Relaxed structures from a DFT study of an O vacancy near the interface of amorphous Al2O3 on amorphous InGaZnO4

They can include metastable forms and reference structures, such as a clean host or a free molecule. Learned potentials proposed many of the starting structures, and made any amorphous part.

A periodic cell (Al52Ga20In20O157Zn20, charge +2), relaxed in r2SCAN:
269
Lattice="11 0 0 0 11 0 0 0 25.6374" pbc="T T T"
Ga 8.277 3.767 0.337
O 7.605 9.525 0.255
O 0.29 9.951 0.269
In 2.575 3.979 0.493
Zn 6.912 0.3 0.581
O 5.709 7.203 0.644
Zn 3.617 0.529 0.673
Ga 5.707 5.327 1.104
O 8.976 5.338 1.098
In 3.58 7.518 1.083
O 1.397 7.729 1.139
In 9.425 9.101 1.135
O 5.925 3.271 1.193
In 10.953 6.165 1.162
O 3.851 5.401 1.343
O 3.366 9.761 1.524
O 3.123 2.225 1.576
O 9.043 2.659 1.636
Zn 10.94 2.91 1.66
O 0.427 1.001 1.786
Zn 1.501 9.64 1.859
O 5.667 0.31 2.124
O 0.918 4.48 2.163
Ga 5.803 2.075 2.537
O 9.689 7.521 2.603
O 8.864 10.52 2.637
O 6.421 5.568 2.901
Zn 8.492 5.763 2.969
O 4.364 7.712 3.1
Ga 10.441 0.295 3.155
In 4.437 9.888 3.35
Ga 2.879 1.986 3.353
Zn 8.775 2.776 3.538
O 0.471 9.708 3.54
O 1.117 6.709 3.739
O 7.104 1.901 3.868
O 4.612 2.655 3.858
Ga 1.369 4.848 3.929
O 3.012 0.301 4.017
Zn 5.02 4.652 3.986
Ga 10.809 7.968 4.031
O 1.67 2.94 4.3
O 9.268 4.46 4.267
Zn 2.941 7.114 4.272
In 6.127 7.327 4.29
O 6.178 9.395 4.353
In 7.615 10.864 4.413
O 10.023 1.407 4.547
O 3.222 5.156 4.556
Zn 1.754 10.219 4.985
O 7.983 6.882 5.113
O 3.042 8.807 5.19
Ga 5.717 2.25 5.453
Zn 0.022 2.822 5.533
O 6.188 4.074 5.535
O 0.764 4.745 5.786
O 8.888 10.038 5.848
O 10.761 8.044 5.866
In 8.258 4.926 5.998
O 6.586 0.777 6.107
O 5.159 6.765 6.114
In 2.724 3.851 6.226
O 4.092 2.154 6.503
Zn 0.264 6.316 6.699
O 0.958 10.616 6.707
In 8.723 8.14 6.777
In 3.908 8.163 6.943
In 9.909 0.436 6.973
O 1.374 2.41 7.062
O 9.589 2.592 7.06
Zn 2.698 0.778 7.192
Zn 5.569 5.204 7.205
O 9.42 6.13 7.432
O 1.812 7.328 7.559
Ga 0.828 8.943 7.585
O 4.117 10.249 7.614
O 3.92 4.44 7.882
O 7.309 4.457 7.856
In 6.3 10.693 7.874
O 7.003 8.646 7.961
Ga 4.377 2.701 8.373
O 8.313 0.352 8.456
In 7.953 2.536 8.499
O 10.182 8.798 8.458
In 0.144 3.048 8.635
O 5.966 1.786 8.658
O 4.142 7.869 9.043
O 10.816 0.983 9.095
O 3.117 1.488 9.101
Zn 8.447 5.514 9.098
O 1.852 9.535 9.129
Ga 3.712 9.674 9.442
Zn 2.299 7.118 9.504
O 9.405 3.792 9.655
In 6.231 7.89 9.748
Zn 1.439 0.264 9.763
O 6.139 5.848 9.873
O 5.538 10.069 9.985
O 1.475 3.738 10.065
Ga 10.184 7.947 10.102
In 9.314 0.293 10.367
O 4.564 3.274 10.389
O 8.622 6.976 10.405
O 0.629 6.9 10.539
Zn 5.907 1.663 10.607
O 7.861 1.774 10.707
Ga 2.818 2.569 10.739
Ga 4.885 5.013 10.853
O 3.194 6.079 10.99
O 9.862 9.505 11.252
O 2.055 0.982 11.384
O 3.188 9.393 11.434
In 9.111 3.156 11.694
In 1.306 5.106 11.664
Zn 4.903 10.177 11.892
O 5.581 8.106 12.001
O 5.102 1.051 12.205
O 10.336 1.437 12.249
Zn 8.602 6.12 12.185
Ga 4.08 6.959 12.433
O 2.533 3.275 12.515
O 7.698 4.48 12.51
O 10.389 4.671 12.499
O 4.89 5.318 12.719
Ga 1.246 1.614 12.862
Ga 2.053 9.318 12.858
Ga 9.763 9.176 13.066
O 8.378 7.92 13.16
O 0.414 8.362 13.332
Ga 6.674 8.367 13.448
Ga 6.183 1.356 13.616
O 7.882 1.967 13.644
O 2.953 7.782 13.589
Zn 4.005 3.812 13.753
O 1.621 10.865 13.824
O 1.351 5.442 13.946
O 6.12 10.328 13.953
Al 7.392 3.894 14.162
O 0.581 2.598 14.29
Al 10.735 4.485 14.314
In 9.714 1.447 14.447
O 5.734 3.03 14.354
Al 0.584 7.003 14.441
O 9.555 10.334 14.469
O 10.031 6.235 14.792
O 9.169 3.682 14.906
O 5.623 7.911 14.91
O 7.153 5.56 15.039
Al 5.167 9.631 15.239
O 3.426 9.534 15.27
O 3.969 5.98 15.395
Al 3.31 7.664 15.422
O 2.941 3.623 15.647
Al 1.987 10.59 15.593
Al 2.151 5.266 15.717
O 1.657 7.071 15.837
Al 8.59 6.398 15.868
Al 5.7 6.183 15.972
Al 1.244 2.61 16.055
O 0.47 4.326 16.106
O 2.245 1.162 16.234
O 8.736 8.188 16.196
Al 9.699 9.72 16.178
O 0.499 9.842 16.341
O 10.474 1.886 16.508
Al 9.623 3.511 16.727
O 5.664 9.719 16.878
O 8.255 10.543 16.873
Al 3.966 3.839 17.121
O 5.553 4.641 17.072
O 8.743 5.1 17.126
O 7.878 2.68 17.19
O 6.765 7.018 17.237
Al 7.302 8.912 17.17
O 3.839 7.753 17.257
Al 7.179 4.237 17.663
O 2.621 5.16 17.679
O 2.816 10.293 17.691
Al 7.891 1.019 17.845
Al 4.249 9.339 17.913
O 4.204 2.358 18.006
O 1.502 2.7 17.994
Al 2.632 1.167 18.123
Al 1.028 9.693 18.094
Al 2.699 6.893 18.314
O 10.225 3.561 18.499
O 1.392 8.031 18.521
Al 1.106 4.367 18.604
O 10.246 9.247 18.625
O 6.388 0.611 18.663
Al 10.858 1.862 18.713
O 0.14 5.828 18.744
O 0.925 0.336 18.801
O 9.313 0.941 18.898
O 7.157 8.819 18.916
Al 7.256 6.983 19.067
Al 9.437 5.13 19.198
O 8.995 6.899 19.25
Al 10.721 7.534 19.232
O 7.461 4.842 19.289
Al 5.107 1.668 19.477
O 4.646 9.38 19.654
O 3.391 0.959 19.814
Al 9.448 10.387 19.754
O 3.468 6.774 19.891
Al 6.42 10.14 19.947
O 1.878 4.332 20.286
O 5.997 6.543 20.259
O 0.491 2.004 20.447
O 6.034 2.92 20.428
Al 0.994 0.273 20.735
O 8.001 10.496 20.701
Al 6.188 4.753 20.768
Al 4.888 7.85 20.788
O 2.105 9.84 20.811
O 5.541 0.492 20.924
O 9.803 4.809 20.914
Al 3.78 10.578 20.944
Al 2.954 5.557 21.049
O 0.151 7.529 20.955
O 10.496 10.414 21.115
Al 1.324 3.096 21.481
O 6.237 8.909 21.511
O 4.399 4.671 21.582
Al 6.633 1.769 21.831
Al 0.069 5.872 21.827
Al 1.68 8.252 21.776
O 3.623 8.292 22.003
O 8.302 2.432 22.247
O 1.84 6.344 22.156
Al 7.616 9.737 22.248
O 7.224 4.97 22.269
Al 8.904 4.284 22.388
O 1.037 0.559 22.531
O 2.728 2.554 22.48
O 0.436 4.05 22.636
O 3.856 10.994 22.749
Al 4.172 3.493 22.909
Al 10.642 10.32 22.91
O 9.091 9.152 23.031
O 6.977 0.207 23.076
O 5.652 2.558 23.101
O 9.787 6.028 23.075
Al 2.493 0.954 23.331
O 0.791 8.921 23.279
O 5.053 6.497 23.528
Al 4.153 7.951 23.645
Al 6.603 5.821 23.715
Al 5.332 10.877 23.733
Al 9.283 7.531 23.797
Al 8.739 1.803 23.872
O 10.027 0.599 24.192
O 9.329 3.615 24.21
O 7.587 7.231 24.213
Al 0.112 3.972 24.345
O 5.363 9.177 24.273
O 4.071 3.575 24.674
O 2.828 8.048 24.759
O 2.166 0.583 24.978
Al 5.73 2.742 24.998
Al 1.056 8.432 25.029
O 6.689 4.649 25.082
O 5.181 0.92 25.151
O 7.519 2.016 25.165
O 1.01 5.194 25.207
Al 6.57 8.278 25.235
O 10.274 7.709 25.257
O 0.582 2.616 25.369
Al 0.471 0.781 25.544

A periodic cell (Al52Ga20In20O157Zn20), relaxed in r2SCAN:
269
Lattice="11 0 0 0 11 0 0 0 25.6374" pbc="T T T"
O 7.597 9.52 0.245
O 0.301 9.944 0.248
Ga 8.276 3.77 0.322
In 2.567 3.96 0.488
Zn 6.895 0.297 0.551
Zn 3.632 0.528 0.66
O 5.718 7.204 0.668
Ga 5.694 5.316 1.126
O 8.963 5.343 1.092
In 3.577 7.513 1.079
O 1.395 7.722 1.127
In 9.422 9.096 1.128
O 5.91 3.258 1.195
In 10.95 6.154 1.17
O 3.836 5.401 1.314
O 3.374 9.744 1.498
O 3.116 2.213 1.578
O 9.03 2.659 1.617
Zn 10.931 2.889 1.657
O 0.421 0.981 1.756
Zn 1.508 9.638 1.849
O 5.627 0.326 2.073
O 0.907 4.457 2.171
Ga 5.813 2.07 2.556
O 9.706 7.509 2.589
O 8.875 10.479 2.657
O 6.39 5.559 2.922
Zn 8.461 5.777 2.966
Ga 10.452 0.276 3.142
O 4.339 7.713 3.123
In 4.461 9.887 3.321
Ga 2.897 1.958 3.36
Zn 8.773 2.772 3.529
O 0.498 9.695 3.543
O 1.131 6.681 3.741
O 7.109 1.856 3.881
O 4.62 2.617 3.887
Ga 1.369 4.809 3.945
O 3.003 0.254 3.988
Ga 10.825 7.949 4.022
Zn 5.038 4.628 4.076
O 1.686 2.901 4.307
O 9.214 4.473 4.252
Zn 2.939 7.097 4.336
In 6.081 7.328 4.344
O 6.204 9.406 4.324
O 10.017 1.438 4.467
In 7.66 10.865 4.493
O 3.219 5.132 4.571
Zn 1.777 10.179 5.018
O 7.961 6.894 5.092
O 3.073 8.779 5.266
Ga 5.729 2.216 5.516
Zn 0.033 2.716 5.577
O 6.186 4.031 5.572
O 0.754 4.681 5.785
O 10.759 8.012 5.847
O 8.943 10.033 5.89
In 8.176 4.926 5.97
O 6.623 0.763 6.197
In 2.741 3.799 6.241
O 5.17 6.718 6.189
O 4.101 2.082 6.539
Zn 0.267 6.278 6.664
In 8.714 8.121 6.777
O 0.997 10.556 6.759
In 3.959 8.163 7.027
O 1.393 2.348 7.066
O 9.625 2.443 7.117
In 9.925 0.301 7.187
Zn 2.718 0.716 7.258
O 9.421 6.123 7.376
Zn 5.583 5.299 7.543
O 1.806 7.275 7.554
Ga 0.858 8.887 7.623
O 4.131 10.232 7.732
O 3.901 4.366 7.891
O 7.385 4.401 7.858
O 6.989 8.617 7.959
In 6.295 10.691 8.019
Ga 4.365 2.634 8.431
O 10.175 8.806 8.44
In 7.955 2.489 8.538
O 8.305 0.292 8.596
In 0.177 2.959 8.663
O 5.962 1.769 8.787
Zn 8.583 5.467 9.049
O 3.067 1.435 9.144
O 4.15 7.851 9.102
O 10.821 0.9 9.181
O 1.871 9.417 9.211
Zn 2.216 7.161 9.516
O 5.931 5.772 9.569
Ga 3.773 9.629 9.598
O 9.47 3.783 9.656
Zn 1.454 0.151 9.819
In 6.301 7.83 9.798
O 1.462 3.723 10.071
Ga 10.092 7.964 10.105
O 5.615 10.018 10.086
O 8.511 6.957 10.338
O 4.479 3.262 10.372
In 9.297 0.333 10.531
O 0.505 6.87 10.5
O 7.873 1.866 10.723
Ga 4.753 5.029 10.723
Zn 5.941 1.851 10.848
Ga 2.768 2.533 10.787
O 3.08 6.095 10.941
O 9.777 9.465 11.284
O 1.938 0.983 11.415
O 3.333 9.514 11.52
In 9.113 3.229 11.712
In 1.266 5.104 11.667
O 5.689 7.736 11.873
Zn 5.083 10.389 12.008
Zn 8.586 6.139 12.215
O 10.236 1.461 12.287
O 5.098 1.278 12.407
Ga 4.076 6.93 12.362
O 2.447 3.272 12.531
O 7.669 4.502 12.496
O 10.362 4.744 12.528
O 4.801 5.246 12.576
Ga 1.198 1.601 12.934
Ga 2.147 9.355 12.917
Ga 9.72 9.101 13.111
O 8.361 7.823 13.198
O 0.444 8.391 13.341
O 2.979 7.748 13.541
Ga 6.559 8.117 13.474
O 6.102 9.877 13.633
Zn 3.932 3.876 13.725
O 7.654 2.047 13.846
O 1.619 10.888 13.844
O 1.358 5.451 13.966
Ga 5.812 1.533 14.195
Al 7.354 3.92 14.168
O 0.506 2.602 14.312
Al 10.736 4.544 14.354
O 9.567 10.359 14.439
In 9.546 1.5 14.466
O 5.636 3.385 14.511
Al 0.674 7.056 14.475
O 9.187 3.733 14.917
O 10.111 6.293 14.867
O 5.485 7.625 14.891
O 7.238 5.572 15.048
Al 5.178 10.328 15.091
O 3.502 9.595 15.178
Al 3.59 7.677 15.328
O 3.958 5.833 15.431
Al 2.034 10.574 15.599
O 2.861 3.589 15.652
Al 2.188 5.296 15.72
O 1.807 7.125 15.819
Al 5.733 6.127 15.933
Al 8.621 6.434 15.886
Al 1.227 2.619 16.047
O 0.455 4.341 16.15
Al 9.717 9.758 16.135
O 2.204 1.159 16.24
O 8.758 8.231 16.169
O 0.512 9.839 16.326
O 10.458 1.9 16.547
Al 9.652 3.549 16.732
O 5.693 9.72 16.689
O 8.284 10.58 16.843
Al 4.003 3.858 17.023
O 5.585 4.666 17.128
Al 7.286 8.936 17.062
O 7.899 2.712 17.197
O 8.781 5.132 17.162
O 6.834 7.007 17.201
O 3.931 7.743 17.23
O 2.842 10.289 17.634
Al 7.212 4.265 17.669
O 2.619 5.17 17.674
Al 7.909 1.043 17.808
Al 4.316 9.357 17.777
O 4.206 2.385 17.958
O 1.497 2.7 18.004
Al 2.637 1.189 18.08
Al 1.047 9.692 18.062
Al 2.731 6.92 18.23
O 10.238 3.58 18.517
O 1.413 8.039 18.507
O 6.392 0.63 18.616
Al 1.106 4.388 18.558
O 10.268 9.252 18.624
Al 10.865 1.87 18.672
O 0.134 5.848 18.742
O 0.939 0.327 18.791
O 7.13 8.859 18.825
O 9.315 0.955 18.895
Al 7.268 7.036 19.013
Al 9.439 5.153 19.185
Al 10.736 7.549 19.219
O 7.492 4.834 19.308
O 8.995 6.932 19.273
Al 5.111 1.699 19.417
O 4.649 9.409 19.577
Al 9.461 10.396 19.723
O 3.402 0.981 19.77
O 3.469 6.793 19.846
Al 6.42 10.163 19.88
O 6.008 6.567 20.21
O 1.87 4.348 20.266
O 0.491 1.997 20.438
O 6.022 2.94 20.407
Al 0.993 0.274 20.713
Al 6.203 4.781 20.729
Al 4.868 7.869 20.701
O 8.002 10.477 20.656
O 2.122 9.851 20.804
O 5.551 0.511 20.881
O 9.81 4.825 20.911
O 0.162 7.542 20.947
Al 3.795 10.603 20.88
Al 2.956 5.574 21
O 10.492 10.418 21.102
Al 1.326 3.108 21.448
O 6.218 8.92 21.464
O 4.401 4.7 21.566
Al 6.618 1.79 21.795
Al 0.076 5.88 21.807
Al 1.693 8.255 21.751
O 3.634 8.264 21.975
O 1.849 6.344 22.135
O 8.293 2.44 22.228
Al 7.607 9.732 22.198
O 7.222 4.984 22.257
Al 8.903 4.293 22.367
O 1.04 0.547 22.523
O 2.733 2.555 22.451
O 0.447 4.046 22.627
O 3.866 10.993 22.706
Al 4.168 3.51 22.883
Al 10.642 10.315 22.888
O 6.977 0.204 23.042
O 9.076 9.147 23.008
O 5.652 2.575 23.081
O 9.8 6.032 23.07
Al 2.503 0.951 23.3
O 0.788 8.914 23.265
O 5.046 6.476 23.582
Al 4.151 7.935 23.62
Al 6.601 5.809 23.715
Al 5.335 10.864 23.695
Al 8.729 1.799 23.847
Al 9.28 7.533 23.784
O 10.021 0.596 24.173
O 9.326 3.614 24.195
O 7.587 7.219 24.212
Al 0.111 3.969 24.33
O 5.364 9.165 24.25
O 4.06 3.565 24.657
O 2.828 8.045 24.742
O 2.181 0.591 24.955
Al 5.723 2.741 24.981
Al 1.055 8.424 25.014
O 5.178 0.913 25.109
O 7.511 2.011 25.144
O 6.685 4.636 25.082
O 1 5.185 25.211
O 10.267 7.71 25.249
Al 6.562 8.267 25.228
O 0.58 2.611 25.357
Al 0.481 0.774 25.518

A periodic cell (Al52Ga20In20O157Zn20, charge +2), relaxed in r2SCAN:
269
Lattice="11 0 0 0 11 0 0 0 25.6374" pbc="T T T"
O 7.585 9.515 0.232
O 0.297 9.949 0.236
Ga 8.31 3.777 0.315
In 2.589 3.991 0.485
Zn 6.945 0.291 0.658
Zn 3.559 0.576 0.687
O 5.714 7.209 0.653
Ga 5.708 5.33 1.086
O 8.976 5.356 1.094
In 3.596 7.542 1.083
O 1.41 7.748 1.146
In 9.425 9.12 1.062
O 5.868 3.272 1.172
In 10.956 6.177 1.183
O 3.853 5.417 1.329
O 3.099 2.245 1.633
O 9.1 2.689 1.615
Zn 0.001 2.93 1.637
O 3.355 9.841 1.593
O 0.433 1.005 1.747
Zn 1.476 9.666 1.846
O 0.935 4.508 2.194
O 5.839 0.311 2.343
O 8.817 10.619 2.49
Ga 5.814 2.146 2.561
O 9.639 7.574 2.557
O 6.408 5.6 2.881
Zn 8.453 5.837 2.951
Ga 10.388 0.345 3.087
O 4.317 7.739 3.105
Ga 2.862 2.059 3.424
Zn 8.851 2.919 3.509
O 0.405 9.759 3.506
In 4.308 9.923 3.47
O 1.032 6.76 3.738
O 7.169 2.109 3.821
O 4.611 2.724 3.878
Zn 5.004 4.727 3.975
Ga 1.353 4.917 3.97
Ga 10.712 8.027 4.005
In 7.398 10.929 4.129
O 2.938 0.398 4.156
Zn 2.851 7.185 4.235
O 9.332 4.584 4.283
In 6.029 7.349 4.339
O 1.678 3.049 4.379
O 10.117 1.491 4.504
O 6.024 9.419 4.504
O 3.225 5.261 4.559
Zn 1.618 10.244 5.012
O 7.923 6.951 5.054
O 2.966 8.876 5.146
Ga 5.748 2.44 5.468
O 6.183 4.248 5.542
Zn 0.105 2.994 5.629
O 8.734 10.068 5.551
O 10.657 8.168 5.819
O 6.594 0.899 5.918
O 0.849 4.914 5.891
In 8.217 5.024 5.972
In 2.811 4.052 6.317
O 5.154 6.889 6.255
In 9.794 0.559 6.494
O 4.163 2.331 6.566
Zn 0.265 6.531 6.705
In 8.654 8.25 6.658
O 0.839 10.758 6.716
In 3.848 8.317 6.93
O 9.727 2.653 7.036
Zn 2.755 0.965 7.077
O 1.514 2.527 7.151
O 9.387 6.304 7.388
O 4.156 10.455 7.375
Zn 5.636 5.46 7.539
O 1.746 7.645 7.623
In 6.359 10.83 7.636
Ga 0.824 9.273 7.849
O 7.397 4.471 7.859
O 3.966 4.545 7.977
O 7.071 8.854 8.002
O 8.42 0.413 8.134
In 8.09 2.56 8.485
Ga 4.469 2.791 8.472
O 6.085 1.833 8.575
O 10.182 9.008 8.688
In 0.278 3.031 8.756
Zn 8.553 5.536 9.04
O 4.121 8.309 9.04
Ga 3.804 10.255 9.235
O 3.355 1.336 9.269
O 1.946 9.856 9.264
O 10.858 1.105 9.453
Zn 2.356 7.449 9.544
O 6.031 6.095 9.562
O 9.484 3.787 9.654
In 6.147 8.161 9.748
O 5.528 10.394 10.031
In 9.296 10.903 9.978
Zn 1.527 0.546 10.059
O 1.666 3.616 10.19
Ga 10.218 7.888 10.209
O 4.763 3.438 10.313
Zn 6.089 1.422 10.525
O 8.773 6.793 10.451
O 8.032 1.533 10.586
O 0.758 6.973 10.594
Ga 4.925 5.218 10.737
O 3.315 6.26 10.854
Ga 3.188 2.632 11.084
O 9.697 9.376 11.329
In 9.209 2.954 11.621
O 2.187 1.181 11.716
In 1.466 5.127 11.662
O 3.181 9.289 11.718
O 5.695 8.299 11.909
Zn 4.855 10.34 12.042
O 4.954 1.378 12.061
Ga 3.962 7.501 12.085
Zn 8.95 5.875 12.186
O 3.045 3.89 12.423
O 10.486 4.538 12.43
O 10.194 1.291 12.539
O 7.782 4.308 12.468
O 5.248 5.832 12.577
Ga 1.908 9.145 13.046
Ga 1.007 1.293 13.054
Ga 9.503 8.939 13.116
O 8.279 7.523 13.174
Ga 6.484 7.112 13.264
O 0.254 8.221 13.379
O 2.836 7.538 13.554
Ga 5.781 1.516 13.7
Zn 4.121 4.48 13.813
O 7.543 1.994 13.857
O 5.606 10.689 13.945
O 1.362 5.319 13.992
O 1.485 10.689 13.957
Al 7.524 3.83 14.151
O 0.728 2.609 14.267
Al 10.84 4.314 14.269
In 9.436 1.319 14.547
Al 0.595 6.859 14.457
O 9.425 10.179 14.465
O 5.377 3.065 14.724
O 9.215 3.572 14.846
O 10.042 6.081 14.768
O 5.559 7.785 14.788
O 7.109 5.565 14.889
Al 5.157 9.509 15.087
O 3.389 9.352 15.209
O 4.017 5.804 15.339
Al 3.337 7.507 15.341
O 2.89 3.529 15.745
Al 2.014 10.429 15.714
Al 8.613 6.322 15.801
O 1.682 6.985 15.835
Al 2.118 5.145 15.917
Al 1.282 2.529 16.04
O 0.419 4.213 16.145
Al 5.684 6.091 16.063
O 2.247 1.059 16.216
O 8.748 8.076 16.203
Al 9.7 9.603 16.153
O 10.451 1.784 16.423
Al 4.504 3.194 16.396
O 0.467 9.734 16.388
Al 9.695 3.457 16.704
O 5.673 9.594 16.751
O 8.285 10.449 16.865
O 5.655 4.472 16.986
O 8.703 5 17.023
Al 7.301 8.838 17.125
O 7.896 2.56 17.156
O 6.763 6.925 17.23
O 3.892 7.612 17.211
O 2.801 10.163 17.611
O 4.365 2.054 17.738
Al 7.241 4.115 17.672
O 2.417 5.238 17.713
Al 7.95 0.92 17.834
Al 4.277 9.236 17.823
O 1.485 2.603 18.014
Al 2.667 1.1 18.062
Al 0.988 9.602 18.133
Al 2.703 6.853 18.314
O 10.185 3.467 18.499
O 6.458 0.49 18.647
Al 1.142 4.327 18.604
O 1.381 7.957 18.569
O 10.233 9.147 18.678
O 0.949 0.25 18.825
Al 10.891 1.801 18.753
O 0.071 5.724 18.828
O 9.354 0.856 18.903
O 7.153 8.743 18.871
Al 7.254 6.924 19.052
O 7.49 4.724 19.294
Al 9.432 5.028 19.274
O 8.968 6.804 19.299
Al 10.701 7.438 19.271
Al 5.159 1.564 19.373
O 4.651 9.315 19.589
O 3.444 0.921 19.73
Al 9.457 10.31 19.772
O 3.482 6.739 19.896
Al 6.435 10.05 19.918
O 5.996 6.462 20.228
O 1.893 4.277 20.298
O 6.011 2.836 20.391
O 0.5 1.941 20.48
Al 6.176 4.679 20.741
Al 4.876 7.787 20.744
O 8.004 10.413 20.702
Al 0.994 0.211 20.75
O 2.134 9.812 20.82
O 5.55 0.409 20.887
Al 3.812 10.548 20.909
O 9.804 4.708 20.976
Al 2.968 5.506 21.037
O 0.139 7.468 20.993
O 10.501 10.354 21.133
Al 1.343 3.054 21.484
O 6.24 8.828 21.478
O 4.412 4.619 21.587
Al 6.607 1.696 21.808
Al 1.692 8.2 21.77
Al 0.089 5.804 21.854
O 3.637 8.251 21.99
O 1.867 6.306 22.154
Al 7.598 9.672 22.246
O 8.266 2.379 22.253
O 7.199 4.917 22.264
Al 8.862 4.217 22.406
O 2.745 2.484 22.46
O 1.033 0.496 22.553
O 0.513 4.033 22.656
O 3.881 10.963 22.746
Al 4.173 3.433 22.898
Al 10.638 10.269 22.919
O 9.085 9.112 23.044
O 6.971 0.157 23.074
O 5.637 2.47 23.108
O 9.804 5.968 23.11
Al 2.502 0.9 23.314
O 0.798 8.874 23.276
O 5.042 6.461 23.566
Al 4.159 7.927 23.63
Al 6.596 5.791 23.701
Al 9.294 7.486 23.793
Al 5.336 10.86 23.769
Al 8.709 1.75 23.873
O 10.015 0.571 24.196
O 9.332 3.572 24.195
O 7.589 7.198 24.2
Al 0.114 3.98 24.34
O 5.37 9.148 24.256
O 4.07 3.531 24.667
O 2.849 8.065 24.769
O 2.17 0.581 24.971
Al 5.729 2.705 25.008
Al 1.069 8.417 25.022
O 6.707 4.631 25.079
O 5.195 0.869 25.232
O 7.516 1.996 25.188
O 1.004 5.196 25.229
Al 6.572 8.254 25.215
O 0.602 2.619 25.35
O 10.286 7.693 25.252
Al 0.464 0.786 25.509
